Relaxed point defects in CsZn4Ga5Se9Te3 (P1)

Each is one defect in a periodic cell, named by the atoms that it adds and removes. Nearby atoms may have rearranged, and its site needn't be the most stable one. Unless it was free, the lattice is the bulk crystal's, which may come from another functional.

Ga in place of one Te atom (Cs3Ga16Se27Te8Zn12, charge +3), loosely relaxed in r2SCAN+rVV10:
66
Lattice="-6.2436 3.6033 -7.6682 5.3731 -4.8875 -7.686 -8.8544 -12.0448 7.7651" pbc="T T T"
Ga -1.869 -4.401 -11.976
Zn -3.524 0.586 -10.222
Se -0.978 -3.185 -10.041
Se -4.405 -1.559 -9.451
Ga 0.83 -4.547 -9.211
Se -5.228 -8.1 -9.041
Se -0.017 -6.579 -8.283
Ga -3.541 -9.419 -7.997
Ga -6.26 -1.043 -8.021
Cs -3.424 -4.852 -7.834
Zn -6.906 -7.33 -7.611
Te -6.959 -3.413 -7.057
Te 1.949 -3.421 -7.095
Te -1.83 -1.649 -6.689
Te -2.492 -8.063 -6.013
Te -5.266 0.308 -5.979
Ga 0.008 -2.875 -5.359
Se 2.762 -6.566 -5.316
Ga -8.884 -2.807 -5.315
Se -6.434 -7.016 -5.214
Ga -5.94 -11.595 -5.073
Ga -7.431 -9.281 -4.882
Se -9.889 -4.96 -4.874
Se -0.931 -5.006 -4.842
Ga -3.551 -1.291 -4.766
Se -7.139 -13.529 -4.746
Ga -0.779 -9.701 -4.714
Ga -9.971 -9.756 -4.468
Ga -4.352 -7.984 -4.263
Se -4.474 -3.449 -4.266
Se -10.629 -11.954 -4.16
Se -1.792 -11.825 -4.248
Zn 0.877 -6.198 -3.77
Zn -8.296 -6.09 -3.546
Se 0.858 -1.641 -3.453
Se -8.053 -1.617 -3.407
Se -5.331 -10.052 -3.329
Zn -11.578 -4.575 -3.159
Zn -2.585 -4.503 -3.124
Zn -8.794 -13.073 -2.943
Se 0.075 -8.416 -2.884
Se -2.6 -0.036 -2.925
Se -8.931 -8.383 -2.721
Zn -6.109 -2.931 -2.557
Zn -3.291 -11.593 -2.393
Se -12.63 -6.696 -2.299
Se -3.719 -6.697 -2.347
Se -4.337 -13.648 -1.69
Se -7.08 -5.115 -1.738
Ga -1.875 -8.02 -1.524
Ga -10.969 -8.091 -1.317
Se -7.872 -11.668 -1.196
Se -1.707 -3.244 -1.25
Se -2.78 -10.087 -0.575
Se -11.626 -10.188 -0.496
Ga -6.239 -13.152 -0.298
Cs 0.033 -0.045 -0.105
Cs -6.21 -8.481 0.022
Zn -3.465 -2.861 0.413
Zn -9.656 -11.364 0.48
Te -9.692 -6.867 0.653
Te -4.499 -5.223 1.015
Te -5.146 -11.774 1.732
Se -8.778 -10.131 2.398
Ga -7.199 -11.599 3.439
Zn -10.632 -9.911 4.011

Ga in place of one Te atom (Cs3Ga16Se27Te8Zn12, charge -1), relaxed in r2SCAN+rVV10:
66
Lattice="-6.2436 3.6033 -7.6682 5.3731 -4.8875 -7.686 -8.8544 -12.0448 7.7651" pbc="T T T"
Ga -1.883 -4.425 -11.955
Zn -3.502 0.636 -10.252
Se -1.026 -3.199 -10.018
Se -4.435 -1.525 -9.46
Ga 0.812 -4.523 -9.175
Se -5.188 -8.157 -8.859
Se -0.013 -6.57 -8.254
Ga -6.271 -1.04 -7.995
Cs -3.503 -4.973 -7.73
Zn -6.955 -7.8 -7.207
Te 1.959 -3.39 -7.084
Te -6.937 -3.375 -7.017
Te -1.85 -1.657 -6.663
Te -7.957 -10.141 -6.525
Te -5.26 0.325 -5.955
Te -2.518 -8.114 -5.904
Se 2.751 -6.581 -5.3
Ga -8.885 -2.873 -5.264
Ga 0.021 -2.845 -5.327
Ga -6.011 -11.409 -5.158
Se -6.119 -6.587 -5.235
Se -9.827 -5 -4.757
Se -0.916 -4.987 -4.819
Se -7.178 -13.465 -4.666
Ga -9.706 -9.722 -4.652
Ga -0.829 -9.714 -4.672
Ga -3.524 -1.259 -4.71
Se -10.669 -11.861 -4.17
Se -1.762 -11.858 -4.196
Ga -4.505 -8.028 -4.205
Se -4.431 -3.402 -4.204
Zn -8.023 -6.237 -3.671
Zn 0.85 -6.249 -3.737
Se 0.852 -1.565 -3.473
Se -8.045 -1.632 -3.373
Se -5.365 -10.058 -3.223
Zn -2.585 -4.569 -3.07
Zn -8.862 -13.03 -2.983
Zn -11.517 -4.552 -3.013
Se -2.607 0.028 -2.888
Se 0.134 -8.461 -2.844
Se -8.839 -8.437 -2.828
Zn -3.424 -11.411 -2.463
Zn -6.117 -2.977 -2.505
Se -12.549 -6.75 -2.333
Se -3.612 -6.749 -2.297
Se -4.354 -13.59 -1.712
Se -7.018 -5.111 -1.747
Ga -1.822 -8.125 -1.449
Ga -10.71 -8.073 -1.28
Se -7.949 -11.694 -1.164
Se -1.707 -3.223 -1.231
Se -11.641 -10.179 -0.543
Se -2.635 -10.165 -0.515
Ga -6.226 -13.088 -0.297
Ga -8.861 -4.776 -0.206
Cs -15.002 -8.461 -0.006
Cs -6.268 -8.444 -0.021
Zn -3.478 -2.897 0.437
Zn -9.734 -11.326 0.486
Ga -9.997 -6.719 0.599
Te -4.492 -5.248 1.08
Te -5.194 -11.736 1.723
Se -8.855 -10.051 2.375
Ga -7.189 -11.493 3.395
Zn -10.714 -9.781 4.01

Ga in place of one Te atom (Cs3Ga16Se27Te8Zn12, charge -3), loosely relaxed in r2SCAN+rVV10:
66
Lattice="-6.2436 3.6033 -7.6682 5.3731 -4.8875 -7.686 -8.8544 -12.0448 7.7651" pbc="T T T"
Ga -1.823 -4.293 -11.852
Se -2.628 -6.288 -10.927
Zn -3.481 0.656 -10.206
Se -0.896 -3.031 -9.967
Se -4.4 -1.519 -9.424
Se -5.294 -8.226 -9.067
Ga 0.876 -4.402 -9.053
Se 0.075 -6.503 -8.182
Ga -6.284 -1.096 -7.977
Cs -3.514 -4.866 -7.725
Zn -7.004 -7.832 -7.324
Te -7.011 -3.387 -7.039
Te 2.026 -3.129 -7.037
Te -1.814 -1.61 -6.593
Te -8.045 -10.102 -6.537
Te -2.537 -8.16 -6.047
Te -5.266 0.319 -5.943
Ga -6.153 -11.294 -5.3
Se -6.187 -6.59 -5.345
Se 2.8 -6.515 -5.298
Ga 0.086 -2.811 -5.275
Se -10.281 -5.837 -5.07
Ga -9.013 -3.269 -4.851
Ga -0.757 -9.753 -4.793
Se -0.897 -4.959 -4.808
Se -7.132 -13.399 -4.725
Ga -3.516 -1.201 -4.662
Ga -9.851 -9.593 -4.629
Se -1.678 -11.896 -4.257
Ga -4.516 -7.974 -4.336
Se -10.597 -11.836 -4.066
Se -4.449 -3.339 -4.145
Zn -8.207 -6.349 -3.829
Zn 0.905 -6.2 -3.742
Se -5.277 -10.069 -3.41
Se 0.831 -1.601 -3.355
Zn -11.552 -4.844 -3.175
Zn -2.579 -4.525 -3.071
Se 0.106 -8.436 -2.953
Zn -8.732 -12.89 -2.93
Se -2.603 0.093 -2.841
Se -8.731 -8.498 -2.716
Zn -3.357 -11.47 -2.573
Zn -6.164 -2.815 -2.464
Se -3.622 -6.752 -2.405
Se -12.657 -6.803 -2.126
Se -7.157 -5.068 -1.944
Se -4.364 -13.519 -1.724
Ga -1.796 -8.089 -1.498
Ga -10.743 -8.094 -1.427
Se -1.7 -3.234 -1.202
Se -7.873 -11.571 -1.116
Se -2.648 -10.165 -0.645
Se -11.591 -10.125 -0.474
Ga -8.941 -4.646 -0.404
Ga -5.961 -12.637 -0.079
Cs -6.138 -8.493 -0.105
Cs 0.003 -0.024 -0.038
Zn -9.642 -11.275 0.538
Zn -3.453 -2.946 0.508
Te -9.571 -6.958 0.658
Te -4.401 -5.311 1.068
Ga -5.137 -11.686 2.013
Se -8.847 -10.119 2.517
Ga -7.07 -11.566 3.408
Zn -10.712 -9.732 4.032

Ga in place of one Te atom (Cs3Ga16Se27Te8Zn12, charge +2, atomic moments summing to 0.6 μB), relaxed in r2SCAN+rVV10:
66
Lattice="-6.2436 3.6033 -7.6682 5.3731 -4.8875 -7.686 -8.8544 -12.0448 7.7651" pbc="T T T"
Ga -1.862 -4.39 -11.976
Zn -3.498 0.611 -10.217
Se -0.977 -3.15 -10.057
Se -4.405 -1.543 -9.45
Ga 0.812 -4.523 -9.197
Se -5.167 -8.142 -9.044
Se -0.022 -6.57 -8.274
Ga -3.514 -9.503 -7.974
Ga -6.257 -1.042 -8.01
Cs -3.405 -4.853 -7.814
Zn -6.848 -7.307 -7.669
Te 1.942 -3.402 -7.082
Te -6.948 -3.417 -7.048
Te -1.833 -1.642 -6.661
Te -2.53 -8.1 -5.975
Te -5.258 0.32 -5.979
Ga -7.533 -9.422 -5.39
Se 2.76 -6.564 -5.316
Ga 0.012 -2.867 -5.332
Ga -8.875 -2.817 -5.297
Ga -6.049 -11.415 -5.191
Se -6.479 -7.159 -5.24
Se -9.852 -4.977 -4.856
Se -0.931 -5.005 -4.835
Se -7.104 -13.463 -4.747
Ga -0.792 -9.712 -4.699
Ga -3.551 -1.27 -4.738
Ga -9.883 -9.666 -4.545
Se -10.63 -11.86 -4.17
Se -1.761 -11.849 -4.223
Ga -4.411 -8.116 -4.213
Se -4.467 -3.434 -4.249
Zn 0.879 -6.198 -3.762
Zn -8.276 -6.168 -3.536
Se -8.043 -1.604 -3.4
Se 0.844 -1.637 -3.422
Se -5.297 -10.145 -3.245
Zn -11.561 -4.604 -3.149
Zn -2.588 -4.523 -3.114
Zn -8.789 -13.017 -3
Se 0.082 -8.418 -2.875
Se -2.613 -0.001 -2.904
Se -8.921 -8.405 -2.69
Zn -6.113 -2.938 -2.541
Zn -3.361 -11.555 -2.443
Se -3.713 -6.717 -2.37
Se -12.625 -6.697 -2.254
Se -7.053 -5.121 -1.753
Se -4.334 -13.64 -1.641
Ga -1.877 -8.025 -1.516
Ga -10.909 -8.102 -1.336
Se -7.908 -11.667 -1.178
Se -1.712 -3.247 -1.243
Se -2.74 -10.104 -0.574
Se -11.647 -10.175 -0.477
Ga -6.252 -13.117 -0.279
Cs -6.185 -8.488 -0.012
Zn -3.473 -2.867 0.42
Zn -9.681 -11.339 0.498
Te -9.634 -6.938 0.672
Te -4.497 -5.227 1.039
Te -5.219 -11.726 1.754
Se -8.804 -10.123 2.436
Ga -7.223 -11.582 3.479
Zn -10.658 -9.843 4.041
Cs -8.812 -12.068 7.705

Ga in place of one Te atom (Cs3Ga16Se27Te8Zn12, charge -2, atomic moments summing to 0.5 μB), loosely relaxed in r2SCAN+rVV10:
66
Lattice="-6.2436 3.6033 -7.6682 5.3731 -4.8875 -7.686 -8.8544 -12.0448 7.7651" pbc="T T T"
Ga -1.875 -4.41 -11.954
Zn -3.49 0.7 -10.246
Se -1.002 -3.173 -10.042
Se -4.416 -1.5 -9.445
Ga 0.826 -4.47 -9.115
Se -5.228 -8.09 -8.89
Se -0.009 -6.561 -8.241
Ga -3.562 -9.52 -7.976
Ga -6.275 -1.048 -8
Cs -3.461 -4.903 -7.746
Zn -7.001 -7.808 -7.198
Te 1.974 -3.25 -7.101
Te -6.957 -3.397 -7.035
Te -1.817 -1.622 -6.634
Te -8.017 -10.107 -6.519
Te -5.263 0.319 -5.967
Te -2.533 -8.143 -5.941
Ga -6.164 -11.324 -5.253
Se 2.75 -6.586 -5.32
Ga 0.094 -2.787 -5.3
Se -6.143 -6.573 -5.249
Ga -8.926 -2.966 -5.245
Se -9.895 -5.151 -4.804
Se -0.901 -4.942 -4.827
Se -7.149 -13.444 -4.743
Ga -0.812 -9.743 -4.692
Ga -9.858 -9.551 -4.668
Ga -3.51 -1.24 -4.702
Se -1.695 -11.884 -4.163
Ga -4.524 -8.011 -4.24
Se -4.446 -3.386 -4.198
Se -10.637 -11.821 -4.124
Zn 0.876 -6.185 -3.751
Zn -8.066 -6.312 -3.669
Se -8.056 -1.625 -3.391
Se 0.863 -1.532 -3.42
Se -5.3 -10.105 -3.341
Zn -2.585 -4.56 -3.095
Zn -8.829 -12.978 -3.009
Zn -11.5 -4.622 -2.995
Se 0.121 -8.427 -2.897
Se -2.63 0.053 -2.876
Se -8.734 -8.481 -2.734
Zn -3.392 -11.496 -2.469
Zn -6.136 -2.939 -2.497
Se -3.619 -6.764 -2.334
Se -12.565 -6.714 -2.193
Se -7.092 -5.094 -1.763
Se -4.374 -13.591 -1.733
Ga -1.826 -8.15 -1.471
Ga -10.724 -8.067 -1.424
Se -7.935 -11.691 -1.185
Se -1.723 -3.24 -1.232
Se -2.676 -10.179 -0.531
Se -11.601 -10.103 -0.502
Ga -6.044 -12.783 -0.131
Cs -6.174 -8.659 0.029
Zn -3.493 -2.928 0.438
Zn -9.655 -11.281 0.492
Te -9.563 -6.96 0.702
Te -4.506 -5.294 1.055
Ga -5.139 -11.726 1.844
Se -8.863 -10.107 2.465
Ga -7.002 -11.458 3.321
Zn -10.717 -9.767 4.009
Cs -8.82 -12.042 7.666

Ga in place of one Cs atom (Cs2Ga16Se27Te9Zn12, charge +2), relaxed in r2SCAN+rVV10:
66
Lattice="-6.2436 3.6033 -7.6682 5.3731 -4.8875 -7.686 -8.8544 -12.0448 7.7651" pbc="T T T"
Ga -1.861 -4.435 -11.948
Zn -3.521 0.545 -10.156
Se -0.97 -3.235 -9.993
Se -4.413 -1.589 -9.381
Ga 0.832 -4.606 -9.164
Se -5.246 -8.088 -8.855
Se -0.033 -6.617 -8.223
Ga -3.535 -9.488 -7.968
Ga -6.281 -1.029 -7.984
Cs -3.466 -4.922 -7.747
Zn -6.979 -7.56 -7.259
Te 2.046 -3.561 -7.024
Te -6.941 -3.391 -7.014
Te -1.819 -1.721 -6.639
Te -7.957 -9.973 -6.317
Te -5.255 0.343 -5.964
Te -2.547 -8.133 -5.938
Se 2.745 -6.607 -5.253
Ga 0.032 -2.971 -5.315
Ga -8.87 -2.842 -5.28
Ga -6.053 -11.513 -5.17
Se -6.195 -6.583 -5.203
Se -0.929 -5.08 -4.783
Se -9.852 -5.001 -4.787
Se -7.169 -13.537 -4.73
Ga -0.792 -9.699 -4.701
Ga -3.588 -1.312 -4.739
Ga -9.961 -9.795 -4.474
Se -1.757 -11.861 -4.21
Ga -4.509 -7.979 -4.233
Se -4.465 -3.467 -4.212
Se -10.697 -11.98 -4.101
Zn 0.881 -6.273 -3.69
Zn -8.085 -6.187 -3.647
Se -5.369 -10.097 -3.351
Se 0.776 -1.728 -3.352
Se -8.047 -1.648 -3.364
Zn -2.592 -4.556 -3.055
Zn -11.44 -4.341 -3.11
Zn -8.836 -13.118 -2.952
Se -2.59 -0.108 -2.87
Se 0.08 -8.483 -2.827
Se -8.894 -8.437 -2.801
Zn -3.347 -11.262 -2.528
Zn -6.112 -2.979 -2.503
Se -12.51 -6.764 -2.376
Se -3.681 -6.758 -2.305
Se -4.499 -13.535 -1.816
Se -7.079 -5.149 -1.704
Ga -1.859 -8.072 -1.445
Ga -10.743 -8.223 -1.259
Se -7.888 -11.751 -1.154
Se -1.717 -3.237 -1.223
Ga -2.561 -14.483 -0.882
Se -2.739 -10.134 -0.501
Se -11.666 -10.209 -0.427
Ga -6.371 -13.216 -0.085
Cs -6.146 -8.514 -0.031
Zn -9.714 -11.421 0.484
Zn -3.453 -2.889 0.455
Te -9.567 -6.969 0.705
Te -4.495 -5.253 1.054
Te -5.261 -11.761 1.834
Se -8.833 -10.162 2.426
Ga -7.383 -11.752 3.407
Zn -10.811 -10.073 3.857

Ga in place of one Cs atom (Cs2Ga16Se27Te9Zn12, charge +1, atomic moments summing to 0.6 μB), loosely relaxed in r2SCAN+rVV10:
66
Lattice="-6.2436 3.6033 -7.6682 5.3731 -4.8875 -7.686 -8.8544 -12.0448 7.7651" pbc="T T T"
Ga -1.846 -4.413 -11.947
Zn -3.501 0.579 -10.164
Se -0.964 -3.209 -9.996
Se -4.416 -1.567 -9.395
Ga 0.847 -4.578 -9.173
Se -5.245 -8.098 -8.864
Se -0.016 -6.595 -8.23
Ga -3.552 -9.513 -7.964
Ga -6.277 -1.018 -7.986
Cs -3.468 -4.923 -7.745
Zn -6.996 -7.645 -7.256
Te 2.041 -3.517 -7.04
Te -6.954 -3.379 -7.015
Te -1.816 -1.701 -6.638
Te -7.996 -10.03 -6.446
Te -5.254 0.361 -5.974
Te -2.556 -8.147 -5.934
Se 2.754 -6.594 -5.259
Ga 0.048 -2.925 -5.308
Ga -8.88 -2.845 -5.264
Ga -6.13 -11.435 -5.196
Se -6.193 -6.596 -5.22
Se -9.853 -4.996 -4.767
Se -0.918 -5.048 -4.79
Se -7.162 -13.511 -4.748
Ga -0.802 -9.709 -4.691
Ga -3.572 -1.273 -4.734
Ga -9.851 -9.776 -4.54
Se -1.751 -11.863 -4.19
Ga -4.521 -7.995 -4.228
Se -4.453 -3.432 -4.202
Se -10.677 -11.934 -4.105
Zn 0.881 -6.259 -3.702
Zn -8.079 -6.208 -3.655
Se 0.803 -1.69 -3.36
Se -8.039 -1.627 -3.367
Se -5.357 -10.104 -3.342
Zn -2.584 -4.55 -3.058
Zn -11.486 -4.436 -3.062
Zn -8.815 -13.082 -2.977
Se -2.577 -0.059 -2.879
Se 0.089 -8.471 -2.835
Se -8.869 -8.438 -2.796
Zn -3.364 -11.329 -2.49
Zn -6.117 -2.972 -2.496
Se -3.665 -6.754 -2.315
Se -12.547 -6.747 -2.331
Se -4.45 -13.537 -1.784
Se -7.083 -5.137 -1.711
Ga -1.853 -8.086 -1.447
Ga -10.776 -8.168 -1.328
Se -7.899 -11.734 -1.154
Se -1.714 -3.224 -1.224
Ga -2.896 -15.192 -0.674
Se -2.72 -10.134 -0.5
Se -11.646 -10.174 -0.448
Ga -6.311 -13.188 -0.163
Cs -6.153 -8.514 -0.02
Zn -9.71 -11.393 0.488
Zn -3.451 -2.885 0.458
Te -9.614 -6.969 0.697
Te -4.494 -5.251 1.066
Te -5.238 -11.768 1.805
Se -8.824 -10.173 2.442
Ga -7.294 -11.695 3.442
Zn -10.773 -9.954 3.931

Ga in place of one Zn atom (Cs3Ga16Se27Te9Zn11, charge +1), relaxed in r2SCAN+rVV10:
66
Lattice="-6.2436 3.6033 -7.6682 5.3731 -4.8875 -7.686 -8.8544 -12.0448 7.7651" pbc="T T T"
Ga -1.873 -4.405 -11.939
Ga -3.48 0.648 -10.193
Se -0.997 -3.169 -10.011
Se -4.417 -1.469 -9.448
Ga 0.816 -4.523 -9.154
Se -5.258 -8.11 -8.859
Se -0.031 -6.552 -8.236
Ga -3.563 -9.515 -7.966
Ga -6.306 -0.998 -7.959
Cs -3.487 -4.957 -7.719
Zn -7.029 -7.745 -7.202
Te 1.963 -3.378 -7.057
Te -6.929 -3.359 -7.038
Te -8.052 -10.113 -6.572
Te -1.845 -1.672 -6.635
Te -2.549 -8.156 -5.927
Te -5.246 0.335 -5.94
Se -6.151 -6.551 -5.261
Se 2.773 -6.553 -5.294
Ga 0.018 -2.902 -5.332
Ga -8.873 -2.83 -5.268
Ga -6.182 -11.31 -5.236
Se -7.144 -13.452 -4.753
Se -9.822 -4.968 -4.768
Se -0.93 -5.015 -4.793
Ga -0.81 -9.726 -4.68
Ga -3.538 -1.27 -4.685
Ga -9.719 -9.656 -4.633
Se -1.734 -11.866 -4.178
Ga -4.532 -7.98 -4.239
Se -4.457 -3.408 -4.192
Se -10.652 -11.83 -4.091
Zn 0.868 -6.258 -3.763
Zn -8.024 -6.178 -3.691
Se -8.049 -1.608 -3.361
Se 0.882 -1.637 -3.415
Se -5.339 -10.08 -3.348
Zn -2.614 -4.566 -3.06
Zn -8.776 -13.065 -2.972
Zn -11.496 -4.521 -3.039
Se -2.616 0.039 -2.881
Se -8.789 -8.407 -2.81
Se 0.119 -8.442 -2.849
Zn -3.412 -11.424 -2.477
Zn -6.132 -2.964 -2.487
Se -12.568 -6.715 -2.274
Se -3.648 -6.747 -2.316
Se -4.361 -13.582 -1.711
Se -7.075 -5.114 -1.712
Ga -1.842 -8.1 -1.461
Ga -10.743 -8.045 -1.443
Se -7.909 -11.676 -1.173
Se -1.727 -3.207 -1.234
Se -11.593 -10.134 -0.516
Se -2.689 -10.136 -0.538
Ga -6.215 -13.089 -0.277
Cs 0.03 -0.048 -0.103
Cs -6.14 -8.484 -0.03
Zn -3.489 -2.867 0.447
Zn -9.645 -11.391 0.515
Te -9.625 -6.98 0.687
Te -4.482 -5.225 1.067
Te -5.21 -11.713 1.763
Se -8.834 -10.149 2.452
Ga -7.173 -11.533 3.461
Zn -10.725 -9.785 4.027

Ga in place of one Zn atom (Cs3Ga16Se27Te9Zn11, charge -1), relaxed in r2SCAN+rVV10:
66
Lattice="-6.2436 3.6033 -7.6682 5.3731 -4.8875 -7.686 -8.8544 -12.0448 7.7651" pbc="T T T"
Ga -1.876 -4.359 -11.931
Ga -3.589 0.26 -10.275
Se -0.968 -3.1 -10.042
Ga 0.829 -4.472 -9.183
Se -4.599 -2.137 -9.121
Se -5.218 -8.021 -8.905
Se -0.003 -6.519 -8.249
Ga -3.555 -9.439 -7.973
Ga -6.354 -1.155 -7.898
Cs -3.458 -5.026 -7.602
Zn -6.956 -7.681 -7.214
Te 1.946 -3.371 -7.059
Te -7.055 -3.437 -6.895
Te -7.928 -10.038 -6.655
Te -1.841 -1.628 -6.669
Te -5.279 0.321 -5.962
Te -2.529 -8.137 -5.895
Ga -6.123 -11.3 -5.3
Ga 0.023 -2.771 -5.283
Se -6.137 -6.52 -5.221
Se 2.718 -6.542 -5.248
Ga -8.963 -2.862 -5.198
Se -7.062 -13.44 -4.8
Ga -0.872 -9.79 -4.652
Ga -9.643 -9.655 -4.719
Se -9.899 -4.998 -4.695
Se -0.882 -4.935 -4.74
Ga -3.514 -1.222 -4.715
Se -10.472 -11.811 -4.336
Se -1.772 -11.933 -4.161
Ga -4.524 -7.966 -4.219
Se -4.435 -3.36 -4.178
Zn 0.823 -6.275 -3.656
Zn -8.047 -6.173 -3.668
Se 0.841 -1.467 -3.463
Se -5.327 -10.08 -3.366
Se -8.061 -1.564 -3.346
Zn -8.742 -12.962 -3.09
Zn -11.549 -4.553 -2.957
Zn -2.599 -4.53 -3.04
Se 0.048 -8.508 -2.859
Se -2.588 0.062 -2.895
Se -8.772 -8.401 -2.844
Zn -3.426 -11.441 -2.461
Zn -6.136 -2.909 -2.498
Se -12.56 -6.736 -2.276
Se -3.643 -6.728 -2.298
Se -4.361 -13.594 -1.71
Se -7.066 -5.058 -1.724
Ga -10.742 -8.103 -1.455
Ga -1.851 -8.104 -1.423
Se -7.905 -11.688 -1.183
Se -1.705 -3.255 -1.167
Se -11.576 -10.116 -0.569
Se -2.69 -10.152 -0.526
Ga -6.216 -13.088 -0.269
Cs -6.142 -8.503 -0.054
Zn -9.701 -11.301 0.462
Zn -3.495 -2.87 0.487
Te -9.569 -6.901 0.623
Te -4.534 -5.231 1.095
Te -5.188 -11.699 1.732
Se -8.825 -10.037 2.354
Ga -7.213 -11.467 3.399
Zn -10.659 -9.772 3.976
Cs -8.766 -12.074 7.651
